Relaxed structures from a DFT study of Mn on Ga's site at the threading screw (c-type) dislocation in GaN (P63mc)

They can include metastable forms and reference structures, such as a clean host or a free molecule. Learned potentials proposed many of the starting structures, and made any amorphous part.

The defect in the dipole's cell (Ga335MnN336, net moment 4 μB), relaxed in r2SCAN:
672
Lattice="17.5781 -19.2567 2.5678 20.6375 19.2567 -2.5087 0 0 10.3674" pbc="T T T"
N 15.383 13.298 -1.384
N 16.967 10.534 -1.334
N 23.313 10.566 -1.306
N 24.897 13.33 -1.296
N 20.139 10.554 -1.241
N 18.548 13.313 -1.186
N 21.723 13.326 -1.162
N 23.294 16.094 -0.993
Ga 13.75 8.698 -0.911
Ga 26.521 8.73 -0.896
N 20.118 16.084 -0.948
Ga 15.348 11.45 -0.793
Ga 15.344 5.949 -0.654
Ga 24.92 5.994 -0.678
Ga 16.941 8.702 -0.679
Ga 23.328 8.731 -0.668
Ga 24.926 11.478 -0.736
Ga 20.135 8.719 -0.595
Ga 18.537 11.46 -0.615
Ga 21.731 11.472 -0.598
Ga 16.937 14.207 -0.568
Ga 18.54 5.964 -0.504
Ga 21.731 5.981 -0.508
Ga 20.129 14.213 -0.46
Ga 23.323 14.223 -0.512
N 4.25 3.242 -0.254
Ga 16.953 3.213 -0.321
Ga 20.144 3.226 -0.27
Ga 23.326 3.248 -0.332
Ga 18.52 16.956 -0.241
Ga 21.706 16.965 -0.227
Ga 12.2 0.461 0.021
Ga 15.387 0.466 -0.005
Ga 18.571 0.471 0.012
Ga 21.745 0.486 0.026
Ga 24.895 0.523 0.013
N 32.82 3.206 -0.022
N 7.497 3.231 0.058
N 9.266 0.387 0.234
Ga 2.634 2.289 0.227
Ga 23.389 -2.257 0.401
Ga 5.829 2.287 0.351
Ga 34.462 2.26 0.369
N 31.223 5.959 0.448
N 28.257 -3.171 0.511
Ga 13.827 -2.284 0.481
N 9.053 5.951 0.505
Ga 26.577 -2.223 0.641
Ga 31.253 2.237 0.606
N 29.601 3.198 0.56
N 10.62 8.705 0.702
N 29.656 8.73 0.72
Ga 24.985 -5.01 0.798
N 8.95 -3.146 0.772
N 10.74 3.214 0.809
Ga 32.864 5.011 0.823
N 7.431 -5.925 0.913
Ga 12.245 -5.025 0.903
Ga 10.636 -2.245 0.935
Ga 9.051 2.385 0.872
Ga 7.394 5.032 0.873
N 28.063 5.965 0.91
N 12.221 5.945 0.976
N 13.792 8.697 1.045
Ga 10.651 -7.772 1.131
Ga 26.568 -7.782 1.09
N 26.486 8.734 1.06
Ga 28.151 -5.002 1.206
N 31.388 -3.172 1.16
Ga 8.985 7.779 1.154
N 15.392 11.439 1.16
N 24.9 11.498 1.219
N 5.815 -3.163 1.311
Ga 29.702 4.991 1.272
N 15.371 5.921 1.303
N 24.891 5.974 1.277
N 16.964 8.687 1.275
N 23.309 8.729 1.285
N 18.553 11.466 1.338
Ga 9.065 -4.985 1.357
N 13.8 3.137 1.441
N 26.476 3.217 1.363
Ga 10.582 5.024 1.393
N 21.726 5.951 1.447
N 20.136 8.709 1.358
N 21.724 11.484 1.356
N 16.977 14.225 1.386
N 23.31 14.254 1.443
Ga 7.479 -7.771 1.49
Ga 29.74 -7.791 1.456
N 34.523 -3.173 1.522
N 18.55 5.934 1.451
Ga 12.163 7.786 1.542
Ga 28.116 7.8 1.528
N 20.138 14.238 1.494
Ga 29.743 -2.237 1.565
N 16.971 3.166 1.636
N 23.324 3.188 1.623
Ga 31.332 -5.042 1.695
N 7.164 -0.371 1.66
N 20.151 3.18 1.686
Ga 13.757 10.535 1.654
Ga 26.524 10.566 1.708
N 18.548 16.994 1.713
N 21.714 17.003 1.727
Ga 5.878 -5.031 1.779
N 1.026 -0.409 1.85
N 4.166 -0.39 1.802
N 28.364 0.376 1.797
Ga 26.518 5.076 1.812
Ga 15.346 7.782 1.844
Ga 24.926 7.822 1.844
Ga 15.372 13.253 1.848
Ga 7.398 -2.253 1.885
N 32.89 -0.383 1.864
N 36.072 -0.413 1.917
Mn 28.122 2.271 1.863
Ga 13.751 5.027 1.872
Ga 16.952 10.526 1.897
Ga 23.333 10.565 1.924
Ga 24.93 13.319 1.932
N 12.252 0.289 1.976
N 15.415 0.394 1.951
N 18.591 0.418 1.968
N 21.779 0.427 1.984
N 24.987 0.421 1.978
Ga 18.544 7.791 2.001
Ga 21.737 7.808 2.002
Ga 20.14 10.549 1.989
Ga 18.544 13.288 2.043
N 29.589 -0.307 2.073
Ga 12.23 2.218 2.056
Ga 16.949 5.042 2.102
Ga 23.335 5.065 2.087
Ga 21.734 13.305 2.068
N 18.612 -16.022 2.245
Ga 4.251 -2.279 2.184
Ga 32.91 -2.298 2.158
N 2.62 2.352 2.184
Ga 20.143 5.053 2.167
Ga 23.324 16.058 2.234
N 15.401 -16.031 2.294
N 17.019 -2.337 2.281
N 20.212 -2.325 2.27
Ga 8.807 0.343 2.307
Ga 15.38 2.287 2.321
Ga 24.941 2.33 2.29
N 34.443 2.339 2.33
N 5.806 2.381 2.3
Ga 20.129 16.043 2.28
N 13.838 -2.362 2.433
N 23.418 -2.316 2.36
Ga 18.563 2.3 2.403
Ga 21.749 2.312 2.406
N 17 -13.29 2.494
N 20.212 -13.284 2.507
N 18.615 -5.071 2.488
N 21.815 -5.06 2.542
N 13.787 -13.296 2.637
N 18.608 -10.549 2.602
N 17.011 -7.814 2.627
N 20.214 -7.805 2.619
N 15.42 -5.082 2.582
N 26.655 -2.334 2.619
Ga 2.603 0.463 2.585
Ga 5.719 0.475 2.581
N 31.226 2.41 2.604
N 23.426 -13.288 2.691
N 15.401 -10.555 2.675
N 21.816 -10.544 2.685
Ga 17.007 -0.454 2.704
Ga 20.186 -0.444 2.711
Ga 23.377 -0.425 2.749
Ga 34.489 0.44 2.682
Ga 31.386 0.535 2.678
Ga 37.659 0.453 2.662
Ga 17.017 -16.974 2.794
N 13.811 -7.819 2.788
N 23.416 -7.797 2.762
N 25.014 -5.045 2.754
Ga 13.847 -0.461 2.754
Ga 26.574 -0.425 2.792
N 8.965 2.27 2.828
N 7.423 5.061 2.827
N 32.843 5.073 2.781
N 12.197 -10.543 2.896
N 25.017 -10.549 2.921
N 12.233 -5.092 2.856
N 10.681 -2.422 2.895
N 26.603 -7.796 3.047
Ga 18.618 -3.201 2.983
Ga 21.806 -3.186 3.026
Ga 4.203 3.213 2.973
Ga 15.415 -14.23 3.112
Ga 18.607 -14.221 3.053
Ga 21.793 -14.219 3.145
N 10.61 -7.773 3.089
Ga 15.445 -3.212 3.067
Ga 10.718 -0.536 3.106
N 9.032 7.768 3.112
Ga 17.015 -11.473 3.23
Ga 20.202 -11.465 3.237
Ga 17.028 -5.963 3.203
Ga 20.21 -5.95 3.186
N 28.202 -5.062 3.164
Ga 25.005 -3.163 3.208
Ga 32.867 3.194 3.201
N 29.622 5.014 3.241
Ga 15.429 -8.723 3.335
Ga 18.614 -8.713 3.255
Ga 21.798 -8.705 3.326
Ga 23.393 -5.939 3.32
N 9.011 -4.992 3.318
Ga 7.378 3.18 3.27
Ga 13.824 -11.476 3.374
Ga 23.385 -11.467 3.404
N 7.434 -7.754 3.447
N 29.786 -7.799 3.413
Ga 13.853 -5.977 3.379
Ga 12.303 -3.242 3.361
N 10.627 4.971 3.355
Ga 24.975 -8.71 3.545
N 29.929 -2.499 3.507
N 12.204 7.753 3.5
N 28.066 7.791 3.486
Ga 12.237 -8.71 3.56
Ga 26.558 -5.951 3.621
N 31.419 -5.093 3.644
N 13.791 10.529 3.61
Ga 10.646 -11.477 3.661
Ga 10.656 -5.936 3.72
N 5.846 -4.98 3.738
Ga 28.189 -3.236 3.74
Ga 8.979 5.926 3.729
Ga 31.279 5.931 3.671
N 26.488 10.564 3.664
N 7.431 -2.171 3.844
N 27.898 2.193 3.785
Ga 29.607 3.179 3.811
N 13.796 4.986 3.83
N 26.452 5.04 3.769
N 15.376 7.764 3.8
N 24.893 7.806 3.799
N 16.966 10.536 3.85
N 15.38 13.301 3.801
Ga 9.064 -8.698 3.89
Ga 28.15 -8.714 3.878
Ga 10.573 8.7 3.929
Ga 29.7 8.714 3.947
N 20.139 10.554 3.942
N 23.313 10.565 3.878
N 24.897 13.329 3.888
Ga 29.75 -5.97 4.046
Ga 9.081 -3.166 3.976
N 12.242 2.176 4.001
Ga 10.566 3.138 4.002
N 23.301 5.041 4.041
N 18.552 7.781 3.954
N 21.724 7.797 3.955
N 18.546 13.314 3.998
N 21.722 13.326 4.022
Ga 7.479 -5.931 4.14
N 32.985 -2.27 4.107
N 4.256 -2.232 4.14
N 16.966 5.012 4.056
N 20.137 5.028 4.121
Ga 28.102 5.965 4.138
Ga 29.748 -0.711 4.151
N 24.853 2.278 4.243
Ga 12.154 5.932 4.203
N 20.116 16.085 4.236
N 23.293 16.094 4.19
N 15.383 2.246 4.275
Ga 13.749 8.699 4.273
Ga 26.522 8.727 4.288
Ga 31.396 -3.314 4.414
N 18.557 2.265 4.357
N 21.721 2.276 4.36
Ga 15.347 11.452 4.391
Ga 24.927 11.477 4.447
Ga 5.898 -3.176 4.536
N 2.646 0.502 4.538
N 5.85 0.536 4.514
Ga 15.343 5.95 4.53
Ga 24.917 5.991 4.507
Ga 16.941 8.703 4.505
Ga 23.328 8.73 4.516
N 31.316 0.41 4.636
N 34.496 0.48 4.636
N 37.674 0.492 4.616
Ga 26.477 3.252 4.567
Ga 20.134 8.719 4.589
Ga 18.536 11.461 4.568
Ga 21.731 11.472 4.586
Ga 16.935 14.209 4.616
Ga 34.526 -3.23 4.749
N 13.778 -0.51 4.71
N 16.979 -0.491 4.659
N 20.16 -0.482 4.666
N 23.315 -0.476 4.702
N 26.388 -0.493 4.747
Ga 13.743 3.199 4.664
Ga 18.539 5.965 4.68
Ga 21.73 5.981 4.676
Ga 20.128 14.214 4.724
Ga 23.323 14.222 4.672
N 17.006 -16.917 4.751
N 18.603 -3.227 4.938
Ga 7.508 -0.403 4.899
N 4.25 3.242 4.93
Ga 16.951 3.213 4.862
Ga 20.139 3.227 4.914
Ga 23.315 3.247 4.851
Ga 18.517 16.957 4.943
N 18.604 -14.174 5.008
N 15.395 -3.234 5.024
N 21.809 -3.22 4.982
Ga 4.259 -0.448 5.036
Ga 28.002 0.476 4.95
Ga 21.705 16.965 4.956
N 15.403 -14.182 5.068
N 21.802 -14.165 5.098
N 20.215 -5.963 5.141
Ga 1.058 -0.46 5.079
Ga 32.899 -0.507 5.082
Ga 36.088 -0.475 5.144
N 10.467 -0.407 5.086
N 17.006 -11.443 5.184
N 20.209 -11.437 5.191
N 18.611 -8.703 5.208
N 17.008 -5.968 5.157
N 25.019 -3.217 5.17
Ga 12.199 0.461 5.205
Ga 15.385 0.466 5.179
Ga 18.568 0.471 5.195
Ga 21.736 0.485 5.211
Ga 24.875 0.52 5.202
N 7.496 3.231 5.242
N 32.805 3.206 5.162
N 13.802 -11.447 5.329
N 15.405 -8.708 5.289
N 21.817 -8.702 5.28
N 13.797 -5.966 5.336
N 23.422 -5.961 5.278
N 12.169 -3.208 5.325
N 23.412 -11.447 5.358
N 9.265 0.387 5.417
Ga 2.633 2.289 5.411
Ga 15.414 -16.061 5.52
Ga 18.601 -16.05 5.473
N 12.198 -8.707 5.517
N 25.018 -8.715 5.502
Ga 17.009 -2.285 5.51
Ga 20.196 -2.278 5.498
Ga 5.829 2.287 5.535
N 10.603 -11.472 5.619
N 26.621 -5.955 5.58
Ga 23.383 -2.261 5.583
Ga 34.455 2.26 5.553
N 31.221 5.955 5.629
Ga 17.009 -13.304 5.723
Ga 20.194 -13.295 5.736
N 10.592 -5.937 5.679
Ga 18.612 -5.035 5.717
N 28.244 -3.168 5.698
Ga 13.826 -2.285 5.665
N 9.053 5.951 5.689
Ga 18.606 -10.545 5.832
N 9.02 -8.703 5.847
N 28.198 -8.726 5.836
Ga 20.205 -7.787 5.848
Ga 15.427 -5.041 5.813
Ga 21.799 -5.027 5.771
Ga 26.556 -2.238 5.836
Ga 31.243 2.235 5.793
N 29.552 3.185 5.766
Ga 13.826 -13.307 5.863
Ga 23.377 -13.301 5.917
Ga 15.421 -10.551 5.904
Ga 21.793 -10.542 5.914
Ga 17.018 -7.793 5.858
N 10.62 8.706 5.886
N 29.654 8.728 5.904
Ga 13.831 -7.796 6.018
Ga 23.391 -7.784 5.991
N 29.791 -5.952 6.004
Ga 24.98 -5.016 5.983
N 8.949 -3.147 5.956
N 10.74 3.214 5.993
Ga 32.864 5.011 6.01
Ga 12.233 -10.553 6.122
Ga 24.979 -10.553 6.148
N 7.431 -5.926 6.097
Ga 12.244 -5.026 6.087
Ga 10.635 -2.245 6.119
Ga 9.051 2.385 6.056
Ga 7.394 5.032 6.057
N 28.056 5.964 6.092
N 12.221 5.945 6.16
N 13.792 8.698 6.229
N 26.484 8.732 6.243
Ga 10.65 -7.774 6.315
Ga 26.568 -7.782 6.274
N 31.377 -3.167 6.347
Ga 8.986 7.78 6.338
N 15.391 11.442 6.344
Ga 28.15 -5.001 6.389
N 24.9 11.497 6.402
Ga 9.064 -4.986 6.541
N 5.815 -3.164 6.495
N 26.486 3.179 6.518
Ga 29.7 5.008 6.451
N 15.371 5.921 6.487
N 24.898 5.959 6.461
N 16.963 8.688 6.459
N 20.137 8.708 6.542
N 23.311 8.724 6.469
N 18.553 11.466 6.522
N 21.725 11.482 6.54
Ga 29.739 -7.79 6.639
N 13.8 3.137 6.625
Ga 10.582 5.024 6.577
N 18.55 5.934 6.635
N 21.727 5.95 6.63
N 16.977 14.226 6.57
N 23.31 14.253 6.626
Ga 7.478 -7.772 6.673
N 34.519 -3.169 6.706
Ga 29.734 -2.207 6.744
Ga 12.163 7.787 6.726
Ga 28.114 7.799 6.713
N 20.139 14.237 6.677
N 7.164 -0.371 6.844
N 16.972 3.166 6.82
N 23.331 3.185 6.809
Ga 13.756 10.536 6.838
Ga 31.327 -5.037 6.88
N 28.246 0.353 6.921
N 20.152 3.18 6.87
Ga 26.524 10.565 6.892
N 18.549 16.994 6.896
N 21.715 17.002 6.911
Ga 5.878 -5.031 6.963
N 1.024 -0.409 7.034
N 4.165 -0.39 6.986
Ga 28.114 2.294 7.008
Ga 26.525 5.059 6.992
Ga 15.346 7.782 7.028
Ga 24.929 7.814 7.028
Ga 15.371 13.256 7.031
Ga 7.398 -2.253 7.069
N 32.875 -0.376 7.052
N 36.067 -0.411 7.102
N 15.415 0.394 7.135
Ga 13.751 5.027 7.056
Ga 16.951 10.527 7.08
Ga 23.334 10.562 7.108
Ga 24.93 13.319 7.116
N 29.537 -0.284 7.25
N 12.252 0.289 7.16
N 18.59 0.418 7.152
N 21.778 0.427 7.169
N 24.984 0.42 7.168
Ga 12.23 2.218 7.24
Ga 18.544 7.791 7.184
Ga 21.737 7.807 7.186
Ga 20.14 10.548 7.173
Ga 18.544 13.288 7.227
Ga 32.903 -2.293 7.342
Ga 16.949 5.042 7.286
Ga 23.335 5.063 7.273
Ga 21.735 13.303 7.251
N 18.61 -16.022 7.428
Ga 4.25 -2.279 7.368
N 2.62 2.352 7.367
Ga 20.144 5.053 7.352
Ga 23.324 16.058 7.417
N 15.395 -16.031 7.478
N 17.018 -2.337 7.465
N 20.211 -2.325 7.454
N 23.416 -2.317 7.543
Ga 8.806 0.342 7.491
Ga 15.381 2.287 7.505
Ga 24.941 2.322 7.486
N 34.442 2.341 7.513
N 5.806 2.381 7.484
Ga 20.13 16.042 7.463
N 13.838 -2.362 7.617
Ga 18.563 2.3 7.587
Ga 21.751 2.312 7.59
N 16.999 -13.291 7.678
N 20.212 -13.284 7.691
N 18.615 -5.071 7.672
N 21.815 -5.06 7.726
N 13.785 -13.297 7.821
N 18.608 -10.549 7.786
N 17.01 -7.814 7.811
N 20.214 -7.805 7.802
N 15.419 -5.082 7.766
N 26.646 -2.325 7.815
Ga 2.602 0.463 7.769
Ga 5.718 0.474 7.765
Ga 37.656 0.453 7.845
N 31.225 2.427 7.778
N 23.426 -13.288 7.875
N 15.4 -10.556 7.859
N 21.816 -10.544 7.869
N 23.416 -7.797 7.946
N 25.013 -5.044 7.939
Ga 13.847 -0.461 7.937
Ga 17.007 -0.454 7.888
Ga 20.185 -0.444 7.896
Ga 23.376 -0.427 7.932
Ga 34.482 0.442 7.866
Ga 31.361 0.547 7.863
Ga 17.014 -16.974 7.978
N 13.811 -7.819 7.972
N 12.233 -5.093 8.039
Ga 26.591 -0.413 7.976
N 8.965 2.269 8.012
N 7.423 5.061 8.011
N 32.845 5.077 7.966
N 12.195 -10.544 8.079
N 25.017 -10.548 8.105
N 10.681 -2.422 8.079
Ga 18.606 -14.221 8.237
N 26.604 -7.795 8.231
Ga 18.618 -3.201 8.166
Ga 21.806 -3.187 8.209
Ga 4.203 3.213 8.156
Ga 15.414 -14.23 8.296
Ga 21.793 -14.219 8.328
N 10.609 -7.774 8.273
N 28.204 -5.058 8.348
Ga 15.445 -3.212 8.251
Ga 10.718 -0.536 8.289
N 9.032 7.768 8.296
Ga 17.014 -11.473 8.413
Ga 20.202 -11.465 8.421
Ga 18.614 -8.713 8.438
Ga 17.028 -5.963 8.387
Ga 20.21 -5.951 8.37
Ga 25.003 -3.162 8.394
Ga 32.87 3.197 8.385
N 29.628 5.045 8.407
Ga 15.429 -8.724 8.519
Ga 21.798 -8.705 8.51
Ga 23.393 -5.939 8.505
N 9.011 -4.993 8.502
Ga 12.303 -3.243 8.545
Ga 7.378 3.18 8.454
N 10.627 4.971 8.539
Ga 13.824 -11.476 8.557
Ga 23.385 -11.466 8.588
N 7.434 -7.755 8.631
N 29.786 -7.797 8.596
Ga 13.853 -5.978 8.563
Ga 12.237 -8.711 8.743
Ga 24.976 -8.709 8.729
N 29.929 -2.471 8.69
N 12.204 7.753 8.684
N 28.067 7.799 8.67
Ga 10.645 -11.477 8.845
Ga 26.559 -5.949 8.804
N 31.416 -5.085 8.828
N 13.791 10.529 8.794
N 26.488 10.566 8.848
Ga 10.656 -5.937 8.903
N 5.846 -4.98 8.921
Ga 28.194 -3.231 8.917
N 26.457 5.049 8.946
Ga 8.979 5.926 8.913
Ga 31.283 5.943 8.856
N 7.431 -2.172 9.028
N 27.947 2.276 8.954
Ga 29.642 3.225 9.013
N 13.796 4.986 9.014
N 15.377 7.764 8.984
N 24.894 7.808 8.981
Ga 9.063 -8.699 9.073
Ga 28.15 -8.713 9.062
N 18.553 7.78 9.137
N 21.724 7.797 9.139
Ga 10.573 8.7 9.113
Ga 29.702 8.719 9.131
Ga 29.75 -5.968 9.231
Ga 9.081 -3.167 9.16
N 12.243 2.176 9.185
Ga 10.567 3.138 9.186
N 16.967 5.012 9.24
N 23.304 5.042 9.225
Ga 7.479 -5.932 9.323
N 32.988 -2.267 9.289
N 4.256 -2.232 9.324
Ga 29.726 -0.685 9.331
N 20.139 5.028 9.305
Ga 28.106 5.975 9.321
N 24.881 2.292 9.437
Ga 12.154 5.931 9.387
N 15.384 2.246 9.459
N 18.56 2.265 9.541
N 21.73 2.277 9.543
Ga 31.393 -3.303 9.593
Ga 5.898 -3.176 9.72
N 2.647 0.502 9.722
N 5.851 0.536 9.697
N 16.981 -0.491 9.842
N 31.321 0.418 9.819
N 34.501 0.481 9.818
N 37.676 0.492 9.799
Ga 13.744 3.199 9.848
Ga 26.513 3.272 9.772
N 17.005 -16.917 9.935
Ga 34.526 -3.23 9.932
N 13.78 -0.509 9.894
N 20.166 -0.48 9.85
N 23.33 -0.472 9.885
N 26.448 -0.445 9.945
N 18.605 -3.225 10.122
Ga 7.508 -0.403 10.083
Ga 28.043 0.594 10.133
N 18.604 -14.174 10.192
N 15.397 -3.233 10.207
N 21.814 -3.217 10.167
Ga 4.26 -0.449 10.22
N 15.403 -14.181 10.252
N 21.802 -14.165 10.282
N 17.009 -5.967 10.341
N 20.217 -5.961 10.325
Ga 1.059 -0.46 10.262
Ga 32.9 -0.504 10.26
Ga 36.09 -0.475 10.327
N 10.467 -0.406 10.27
N 17.006 -11.443 10.367
N 20.21 -11.436 10.375
N 18.612 -8.703 10.392
N 25.031 -3.204 10.355
N 13.804 -11.445 10.512
N 23.412 -11.447 10.542
N 15.406 -8.706 10.473
N 21.819 -8.701 10.464
N 13.798 -5.965 10.519
N 23.426 -5.957 10.462
N 12.17 -3.207 10.509
Ga 15.415 -16.061 10.704
Ga 18.601 -16.05 10.656
N 12.2 -8.704 10.7
N 25.018 -8.715 10.685
Ga 17.01 -2.284 10.694
Ga 20.199 -2.277 10.681
N 10.607 -11.463 10.802
N 26.623 -5.954 10.763
Ga 17.01 -13.303 10.907
Ga 20.194 -13.295 10.919
N 10.592 -5.936 10.863
Ga 18.613 -5.034 10.901
Ga 13.828 -13.304 11.048
Ga 18.607 -10.545 11.016
N 9.021 -8.699 11.03
N 28.199 -8.726 11.019
Ga 17.019 -7.792 11.041
Ga 20.206 -7.786 11.032
Ga 15.428 -5.04 10.996
Ga 21.802 -5.025 10.955
Ga 23.377 -13.301 11.101
Ga 15.422 -10.55 11.088
Ga 21.794 -10.541 11.097
Ga 13.833 -7.794 11.202
Ga 23.393 -7.782 11.174
N 29.793 -5.954 11.188
Ga 24.979 -10.552 11.332
Ga 12.236 -10.548 11.306
